Relaxed crystal structures

CuPt2S4 (P2/m), relaxed in HSEsol:
{"group": "P2/m", "cell": {"a": 6.162, "b": 6.879, "c": 6.387, "beta": 115.51}, "sites": [["Cu", "2m", 0.1628, 0, 0.3563], ["Pt", "1b", 0, 0.5, 0], ["Pt", "1h", 0.5, 0.5, 0.5], ["Pt", "2j", 0.5, 0.2492, 0], ["S", "2m", 0.25, 0, 0.7586], ["S", "2n", 0.2356, 0.5, 0.7858], ["S", "4o", 0.2858, 0.2693, 0.2286]]}

Tl2Pt3SnS6 (P-3m1), relaxed in r2SCAN:
{"group": "P-3m1", "cell": {"a": 7.273, "c": 6.17}, "sites": [["Tl", "2d", "1/3", "2/3", 0.3702], ["Pt", "3e", 0.5, 0, 0], ["Sn", "1a", 0, 0, 0], ["S", "6i", 0.1803, 0.8197, 0.8029]]}
